Relaxed structures from a DFT study of gaseous MoF4; name: molybdenum tetrafluoride

They can include metastable forms and fragments. An ion may have rearranged or come apart. Learned potentials proposed many of the starting structures.

The cation of MoF4 (4 F and 1 Mo atoms, charge +1, doublet), relaxed in ωB97X-D3(BJ):
5
pbc="F F F"
Mo 0 0.001 0
F 0.312 -1.671 -0.487
F -1.754 0.073 0.216
F 0.362 1.335 -1.104
F 1.08 0.262 1.376

The anion of MoF4 (4 F and 1 Mo atoms, charge -1, quartet), relaxed in ωB97X-D3(BJ):
5
pbc="F F F"
Mo 0 0 0
F 1.364 -1.212 -0.662
F -1.365 1.211 0.662
F -0.306 0.641 -1.806
F 0.307 -0.64 1.806
